Relaxed point defects in HgS (F-43m)

Each is one defect in a periodic cell, named by the atoms that it adds and removes. Nearby atoms may have rearranged, and its site needn't be the most stable one. Unless it was free, the lattice is the bulk crystal's, which may come from another functional.

One S vacancy (Hg27S26, charge +2), relaxed in r2SCAN:
53
Lattice="-8.8926 0 8.8926 0 8.8926 8.8926 -8.8926 8.8926 0" pbc="T T T"
Hg -5.902 2.998 2.984
Hg -0.349 3.331 3.312
Hg -5.577 8.541 3.312
S -7.468 7.389 4.442
S -10.368 10.313 4.444
S -4.428 4.438 4.454
Hg -11.86 5.953 5.918
Hg -5.952 5.95 5.916
Hg -11.852 11.847 5.921
Hg -8.889 8.934 5.998
Hg -5.951 11.859 6
S -7.462 4.429 7.393
S -10.383 7.383 7.398
S -4.431 7.376 7.397
S -13.33 10.313 7.405
S -7.405 10.352 7.438
S -10.384 13.336 7.395
Hg -5.575 3.328 8.528
Hg -0.355 8.547 8.531
Hg -8.876 6.012 8.891
Hg -11.789 8.933 8.899
Hg -5.912 8.883 8.865
Hg -8.92 11.893 8.855
Hg -3.044 11.865 8.916
Hg -11.859 14.842 8.92
Hg -5.958 14.757 8.907
S -10.375 4.431 10.316
S -13.34 7.387 10.314
S -7.408 7.409 10.37
S -10.339 10.352 10.371
S -4.475 10.35 10.367
S -13.329 13.317 10.423
S -7.406 13.271 10.37
S -10.366 16.28 10.429
Hg -11.856 5.949 11.822
Hg -5.939 6.014 11.836
Hg -3.031 8.936 11.839
Hg -11.778 11.858 11.824
Hg -8.866 14.755 11.823
Hg -8.913 8.883 11.866
S -10.382 7.377 13.346
S -13.333 10.417 13.337
S -7.411 10.351 13.303
S -16.244 13.323 13.346
S -10.38 13.332 13.343
S -13.326 16.281 13.342
Hg -5.936 8.937 14.743
Hg -8.875 11.857 14.735
Hg -8.864 5.951 14.814
Hg -11.859 8.928 14.814
S -10.38 10.423 16.296
S -13.327 13.332 16.292
S -16.242 16.283 16.302

One S vacancy (Hg27S26, charge -2), loosely relaxed in r2SCAN:
53
Lattice="-8.8926 0 8.8926 0 8.8926 8.8926 -8.8926 8.8926 0" pbc="T T T"
Hg -5.918 3.014 2.94
Hg -0.287 3.209 3.253
S -7.391 7.42 4.314
S -4.431 4.422 4.448
S -10.394 10.249 4.448
Hg -5.941 6.076 5.841
Hg -8.792 8.774 5.91
Hg -11.859 11.823 5.906
S -7.438 4.404 7.336
S -10.383 7.333 7.397
S -4.427 7.355 7.396
S -13.326 10.252 7.374
S -7.436 10.327 7.419
S -10.405 13.309 7.394
Hg -5.691 3.167 8.599
Hg -14.776 5.951 8.826
Hg -5.902 8.852 8.841
Hg -8.882 5.883 8.896
Hg -2.937 6.03 8.947
Hg -8.908 11.908 8.884
Hg -11.875 8.788 8.98
Hg -17.125 9.881 9.419
S -10.425 4.383 10.344
S -10.252 16.331 10.29
S -13.447 7.422 10.402
S -7.411 7.354 10.368
S -10.365 10.327 10.356
S -4.456 10.328 10.37
S -13.313 13.238 10.394
S -7.412 13.32 10.363
Hg -15.3 9.636 11.38
Hg -2.952 8.762 11.709
Hg -11.913 6.058 11.824
Hg -14.85 14.766 11.836
Hg -8.936 8.85 11.885
Hg -8.973 14.848 11.876
Hg -11.94 11.67 11.977
S -13.54 10.083 13.157
S -7.39 10.332 13.303
S -10.385 13.199 13.332
S -13.332 16.224 13.322
S -10.393 7.364 13.358
S -16.282 13.277 13.409
Hg -14.713 11.686 14.749
Hg -6.051 8.767 14.803
Hg -11.869 14.744 14.81
Hg -8.887 6.069 14.909
Hg -11.811 9.278 14.886
Hg -8.998 11.701 14.869
S -13.326 13.193 16.299
S -16.339 16.334 16.42
S -10.06 10.134 16.574
Hg -11.768 11.679 17.65

One Hg vacancy (Hg26S27, charge -2), relaxed in r2SCAN:
53
Lattice="-8.8926 0 8.8926 0 8.8926 8.8926 -8.8926 8.8926 0" pbc="T T T"
S -4.446 4.434 4.445
S -7.404 7.397 4.424
S -10.386 10.371 4.422
Hg -2.962 2.979 5.932
Hg -5.942 5.966 5.925
Hg -8.9 8.921 5.881
S -7.403 4.415 7.399
S -10.373 7.394 7.41
S -4.433 7.39 7.406
S -13.362 10.366 7.396
S -7.415 10.356 7.413
S -10.386 13.345 7.402
Hg -8.895 5.913 8.89
Hg -11.901 8.92 8.884
Hg -5.895 8.922 8.895
Hg -8.896 11.926 8.887
Hg -14.956 11.77 8.991
Hg -11.812 14.916 8.977
S -16.491 10.179 10.188
S -13.36 13.289 10.341
S -10.277 16.385 10.267
S -10.385 4.416 10.387
S -13.359 7.396 10.382
S -7.413 7.396 10.378
S -10.372 10.356 10.37
S -4.427 10.375 10.383
S -7.409 13.349 10.386
Hg -17.677 11.778 11.723
Hg -11.855 5.97 11.847
Hg -14.919 9.05 11.753
Hg -5.943 11.876 11.844
Hg -8.993 14.922 11.808
Hg -11.778 17.731 11.759
Hg -8.9 8.922 11.901
Hg -11.871 11.89 11.869
Hg -14.816 14.822 11.861
S -13.334 10.306 13.346
S -16.338 13.296 13.324
S -13.334 16.298 13.333
S -10.388 7.396 13.363
S -7.401 10.372 13.361
S -10.338 13.29 13.366
Hg -14.808 11.892 14.805
Hg -11.875 14.823 14.812
Hg -11.761 9.048 14.94
Hg -17.709 14.923 14.873
Hg -14.906 17.715 14.886
Hg -9.015 11.762 14.958
S -13.322 13.297 16.346
S -16.405 16.392 16.401
S -10.173 10.159 16.514
Hg -11.722 11.775 17.661
Hg -14.89 14.923 17.704

One interstitial S atom (Hg27S28, charge -2), loosely relaxed in r2SCAN:
55
Lattice="-8.8926 0 8.8926 0 8.8926 8.8926 -8.8926 8.8926 0" pbc="T T T"
Hg -2.939 2.958 0.025
Hg -5.965 5.972 0.024
Hg -2.937 0.058 2.937
Hg -0.03 2.956 2.943
Hg -8.86 5.967 2.928
Hg -5.954 8.886 2.938
Hg -5.933 2.974 2.96
S -4.445 4.434 4.448
S -7.413 7.397 4.458
S -10.366 10.356 4.465
Hg -2.967 2.975 5.93
Hg -5.943 5.959 5.942
Hg -8.906 8.896 5.927
Hg -2.937 8.885 5.949
Hg -5.949 11.873 5.941
Hg -5.954 0.076 5.952
Hg -8.882 2.963 5.952
Hg -0.032 5.968 5.967
S -7.419 4.443 7.421
S -10.411 7.345 7.376
S -4.452 7.398 7.418
S -7.405 10.346 7.41
S -13.324 10.362 7.429
S -10.371 13.301 7.418
Hg -8.891 0.02 8.894
Hg -5.956 2.966 8.873
Hg -8.889 5.973 8.896
Hg -2.929 5.968 8.859
Hg -11.859 8.9 8.883
Hg -5.93 8.897 8.903
Hg -8.897 11.879 8.897
S -13.298 13.317 10.096
S -10.362 4.443 10.369
S -7.356 7.337 10.429
S -13.328 7.397 10.372
S -16.313 10.346 10.367
S -10.377 10.347 10.385
S -4.457 10.355 10.37
S -7.41 13.304 10.373
S -10.353 16.304 10.36
Hg -11.844 5.959 11.841
Hg -11.853 11.881 11.84
Hg -8.881 8.896 11.854
Hg -14.773 14.811 11.918
S -10.366 7.396 13.333
S -13.337 10.084 13.338
S -7.423 10.362 13.329
S -13.344 13.31 13.348
S -10.098 13.322 13.302
S -16.591 13.311 13.379
S -13.331 16.589 13.351
Hg -11.905 14.817 14.781
S -10.361 10.344 16.32
S -16.317 16.311 16.321
S -13.372 13.314 16.593

One interstitial S atom (Hg27S28, charge -1, atomic moments summing to 0.7 μB), relaxed in r2SCAN:
55
Lattice="-8.8926 0 8.8926 0 8.8926 8.8926 -8.8926 8.8926 0" pbc="T T T"
Hg -5.987 5.97 0.021
Hg -2.93 0.098 2.93
Hg -8.866 5.965 2.908
Hg -5.955 8.855 2.938
Hg -5.925 2.971 2.967
S -4.445 4.432 4.448
S -7.424 7.373 4.458
S -10.351 10.373 4.465
Hg -8.911 2.981 5.945
Hg -2.974 2.974 5.922
Hg -5.94 5.95 5.939
Hg -8.907 8.893 5.913
Hg -5.963 0.114 5.96
Hg -0.028 5.968 5.99
Hg -2.936 8.856 5.953
Hg -5.961 11.823 5.955
S -7.416 4.422 7.42
S -10.393 7.352 7.394
S -4.453 7.374 7.43
S -7.414 10.327 7.42
S -13.323 10.377 7.442
S -10.373 13.297 7.414
Hg -8.89 0.036 8.894
Hg -11.84 2.976 8.884
Hg -5.948 2.98 8.903
Hg -8.89 5.947 8.897
Hg -2.906 5.969 8.864
Hg -11.874 8.893 8.88
Hg -5.915 8.893 8.906
Hg -8.896 11.888 8.896
S -13.263 13.311 10.17
S -10.366 4.421 10.372
S -7.377 7.347 10.41
S -13.329 7.372 10.361
S -16.301 10.345 10.381
S -10.368 10.327 10.375
S -4.457 10.373 10.354
S -7.406 13.3 10.377
S -10.358 16.318 10.366
Hg -8.891 2.975 11.844
Hg -11.848 5.95 11.844
Hg -11.837 11.825 11.828
Hg -8.88 8.891 11.871
Hg -14.778 14.886 11.909
S -10.356 7.371 13.333
S -13.338 10.097 13.342
S -7.437 10.379 13.328
S -13.343 13.291 13.343
S -10.172 13.316 13.269
S -13.335 16.601 13.348
S -16.514 13.307 13.418
Hg -11.902 14.9 14.782
S -10.372 10.343 16.308
S -16.311 16.322 16.316
S -13.408 13.312 16.513

One interstitial Hg atom (Hg28S27, charge +2), loosely relaxed in r2SCAN:
55
Lattice="-8.8926 0 8.8926 0 8.8926 8.8926 -8.8926 8.8926 0" pbc="T T T"
Hg -2.634 0.272 2.62
Hg -8.748 5.975 2.851
Hg -5.934 2.994 3.015
Hg -2.997 6 3.013
Hg -6.008 8.85 2.963
S -10.354 10.428 4.431
S -4.461 4.445 4.464
S -7.472 7.392 4.503
Hg -11.129 6.173 5.724
Hg -3.006 3.002 5.926
Hg -5.921 5.965 5.917
Hg -8.995 8.923 5.899
Hg -8.836 14.73 5.895
Hg -8.856 3.003 5.958
Hg -2.976 8.858 6.011
Hg -6.23 11.326 6.116
S -7.428 4.484 7.435
S -13.366 10.369 7.385
S -10.345 13.256 7.4
S -4.495 7.383 7.479
S -10.462 7.525 7.578
S -7.675 10.149 7.679
Hg -2.852 5.96 8.747
Hg -8.791 0.022 8.79
Hg -5.954 2.998 8.848
Hg -11.702 3.013 8.893
Hg -8.87 6.007 8.874
Hg -5.933 14.75 8.874
Hg -5.895 8.915 8.984
Hg -12.106 9.028 9.072
Hg -9.083 11.872 9.076
S -13.227 13.27 10.313
S -10.294 16.264 10.295
S -10.378 4.514 10.396
S -13.425 7.323 10.406
S -16.274 10.354 10.354
S -4.435 10.43 10.356
S -7.41 13.248 10.37
S -7.569 7.521 10.466
S -10.517 10.345 10.528
Hg -5.752 6.133 11.181
Hg -8.88 3.007 11.719
Hg -12.063 11.82 12.047
Hg -9.066 9.016 12.101
S -10.311 13.266 13.223
S -13.214 16.358 13.194
S -10.395 7.327 13.448
S -13.432 10.243 13.435
S -7.388 10.368 13.38
S -16.235 13.154 13.435
Hg -14.078 14.313 14.234
Hg -14.77 17.776 14.77
S -10.351 10.355 16.283
S -13.521 13.068 16.322
S -16.251 16.24 16.256

S in place of one Hg atom (Hg26S28, charge +2), loosely relaxed in r2SCAN:
54
Lattice="-8.8926 0 8.8926 0 8.8926 8.8926 -8.8926 8.8926 0" pbc="T T T"
Hg -3.229 3.187 0.301
Hg -5.914 3.007 2.992
Hg -5.889 8.708 2.998
Hg -0.294 3.18 3.22
S -4.444 4.484 4.449
S -7.483 7.382 4.437
S -10.427 10.319 4.466
Hg -8.601 3.162 5.71
Hg -3.156 8.63 5.735
Hg -2.987 3.014 5.906
Hg -11.848 5.925 5.936
Hg -5.92 6.034 5.918
Hg -8.893 8.935 5.945
Hg -5.966 11.797 5.951
Hg -8.85 14.824 5.986
S -7.415 4.507 7.427
S -10.397 7.396 7.385
S -13.315 10.322 7.364
S -7.439 10.349 7.442
S -10.395 13.329 7.402
S -4.435 7.383 7.488
Hg -5.701 3.155 8.619
Hg -5.977 14.804 8.838
S -8.808 0.261 8.931
Hg -8.892 6.093 8.89
Hg -11.83 8.934 8.888
Hg -5.954 8.942 8.893
Hg -8.898 11.943 8.89
Hg -11.812 14.82 8.966
S -16.53 10.298 10.097
S -13.342 7.38 10.3
S -10.358 4.489 10.36
S -7.383 7.399 10.402
S -4.46 10.318 10.433
S -10.35 10.353 10.35
S -13.35 13.27 10.399
S -7.397 13.319 10.396
S -10.42 16.274 10.444
Hg -5.946 5.922 11.846
Hg -8.893 8.94 11.821
Hg -11.839 11.807 11.825
Hg -8.966 14.792 11.832
Hg -11.867 6.023 11.856
Hg -11.874 17.713 11.868
S -10.302 7.379 13.341
S -13.375 10.322 13.305
S -7.363 10.315 13.325
S -16.282 13.275 13.339
S -13.334 16.215 13.334
S -10.4 13.244 13.366
Hg -14.785 17.732 14.786
S -16.222 16.28 16.233
S -13.329 13.257 16.274
S -9.972 10.243 16.659

S in place of one Hg atom (Hg26S28, charge +1, atomic moments summing to 0.7 μB), relaxed in r2SCAN:
54
Lattice="-8.8926 0 8.8926 0 8.8926 8.8926 -8.8926 8.8926 0" pbc="T T T"
Hg -3.11 3.064 0.303
Hg -6.054 8.875 2.838
Hg -5.908 2.954 2.989
Hg -0.257 3.151 3.212
S -4.463 4.473 4.426
S -7.481 7.394 4.363
S -10.452 10.286 4.419
Hg -3.315 8.609 5.581
Hg -8.587 3.066 5.786
Hg -3.031 2.961 5.859
Hg -5.952 6.056 5.869
Hg -8.915 8.914 5.902
Hg -5.97 11.85 5.975
Hg -8.889 14.807 6.011
S -13.364 10.281 7.326
S -7.368 4.539 7.413
S -10.395 7.386 7.389
S -7.44 10.322 7.407
S -10.42 13.244 7.37
S -4.428 7.376 7.451
Hg -5.672 3.145 8.635
Hg -5.964 14.732 8.8
Hg -8.886 6.057 8.897
Hg -11.883 8.914 8.868
Hg -5.942 8.951 8.887
Hg -8.904 11.902 8.88
Hg -11.784 14.802 8.908
S -8.687 0.662 9.109
S -13.424 7.395 10.3
S -10.377 10.321 10.343
S -16.347 10.696 10.325
S -10.324 16.192 10.339
S -10.375 4.541 10.413
S -7.381 7.404 10.404
S -7.391 13.249 10.391
S -13.325 13.303 10.397
S -4.43 10.257 10.457
Hg -11.918 6.06 11.829
Hg -8.898 8.95 11.843
Hg -11.807 11.849 11.814
Hg -8.978 14.728 11.824
Hg -11.783 17.568 11.782
Hg -5.936 5.93 11.859
S -13.439 10.366 13.238
S -10.337 7.378 13.357
S -7.33 10.256 13.357
S -10.364 13.199 13.41
S -16.287 13.307 13.361
S -13.316 16.209 13.353
Hg -11.848 14.786 14.831
Hg -14.888 17.557 14.883
S -13.269 13.201 16.314
S -16.34 16.199 16.352
S -9.872 10.601 16.812

Hg in place of one S atom (Hg65S63, charge +2), relaxed in r2SCAN:
128
Lattice="-11.8568 0 11.8568 0 11.8568 11.8568 -11.8568 11.8568 0" pbc="T T T"
Hg -5.968 2.985 2.997
Hg -8.876 5.895 2.994
Hg -3.023 5.977 2.976
Hg -5.904 8.858 2.962
Hg -0.326 3.305 3.279
Hg -8.535 11.533 3.286
S -7.415 7.404 4.448
S -4.447 4.432 4.452
S -10.404 10.352 4.459
S -13.357 13.304 4.465
Hg -8.886 2.977 5.92
Hg -5.932 5.934 5.932
Hg -14.828 8.895 5.931
Hg -2.975 8.89 5.932
Hg -3.011 2.962 5.97
Hg -0.025 5.973 5.982
Hg -8.898 8.86 5.962
Hg -5.897 11.837 5.971
Hg -11.836 11.884 5.985
Hg -8.933 14.809 6.01
S -7.412 4.431 7.417
S -10.406 7.4 7.409
S -4.451 7.396 7.415
S -13.339 10.365 7.402
S -7.417 10.356 7.414
S -16.309 13.3 7.416
S -13.351 16.288 7.413
S -10.381 13.325 7.464
Hg -8.88 5.974 8.847
Hg -5.894 2.97 8.856
Hg -2.976 5.934 8.898
Hg -11.869 8.909 8.902
Hg -5.93 8.886 8.894
Hg -0.014 8.85 8.861
Hg -14.805 11.847 8.9
Hg -8.88 11.831 8.925
Hg -3.017 11.834 8.852
Hg -11.893 14.841 8.927
Hg -5.948 14.827 8.905
Hg -8.888 17.77 8.909
S -10.41 4.46 10.349
S -13.35 7.401 10.366
S -7.414 7.391 10.381
S -16.306 10.358 10.367
S -10.384 10.357 10.384
S -4.448 10.356 10.383
S -19.255 13.298 10.357
S -13.348 13.319 10.386
S -7.416 13.332 10.379
S -16.316 16.29 10.381
S -10.373 16.287 10.379
S -13.348 19.262 10.384
Hg -8.572 3.292 11.536
Hg -0.324 11.541 11.49
Hg -8.887 8.901 11.848
Hg -5.968 11.829 11.839
Hg -14.817 14.834 11.845
Hg -11.895 17.749 11.835
Hg -5.951 17.77 11.844
Hg -11.852 5.993 11.858
Hg -5.888 5.976 11.857
Hg -14.812 8.907 11.851
Hg -17.715 11.879 11.852
Hg -11.858 11.858 11.865
Hg -8.906 14.812 11.866
Hg -3.057 14.808 11.888
Hg -14.858 20.723 11.873
Hg -8.934 20.665 11.884
S -13.376 4.464 13.3
S -16.315 7.401 13.307
S -10.384 7.418 13.344
S -19.25 10.34 13.287
S -13.344 10.36 13.341
S -7.421 10.356 13.348
Hg -22.233 13.341 13.332
S -16.284 13.324 13.349
S -10.38 13.323 13.344
S -4.503 13.325 13.342
S -7.416 16.288 13.334
S -10.386 19.198 13.346
S -19.249 16.317 13.378
S -13.347 16.282 13.35
S -16.302 19.259 13.376
S -13.347 22.216 13.366
Hg -8.907 5.997 14.818
Hg -11.879 8.907 14.839
Hg -5.944 8.913 14.836
Hg -14.81 11.839 14.838
Hg -8.905 11.859 14.819
Hg -3.025 11.888 14.795
Hg -17.728 14.817 14.81
Hg -11.859 14.812 14.82
Hg -14.807 17.775 14.836
Hg -11.837 20.692 14.795
S -13.347 7.391 16.307
S -16.316 10.357 16.303
S -10.378 10.36 16.306
S -13.344 13.325 16.306
S -7.422 13.319 16.31
S -19.246 13.375 16.343
S -22.203 16.32 16.336
S -16.306 16.299 16.312
S -10.385 16.283 16.309
S -19.263 19.257 16.313
S -13.34 19.267 16.304
S -16.294 22.224 16.301
Hg -8.895 8.905 17.776
Hg -11.878 11.838 17.77
Hg -5.938 11.848 17.766
Hg -14.814 14.823 17.775
Hg -17.785 17.791 17.792
Hg -11.87 17.777 17.769
S -10.388 13.326 19.245
S -13.344 10.356 19.275
S -16.31 13.354 19.269
S -19.267 16.297 19.266
S -13.35 16.301 19.266
S -22.208 19.255 19.275
S -16.305 19.263 19.265
S -19.262 22.215 19.266
Hg -8.896 11.876 20.671
Hg -11.853 14.819 20.687
Hg -14.832 17.793 20.743
Hg -17.788 20.745 20.747
S -13.385 13.376 22.203
S -16.306 16.299 22.224
S -19.27 19.262 22.229
S -22.189 22.195 22.205
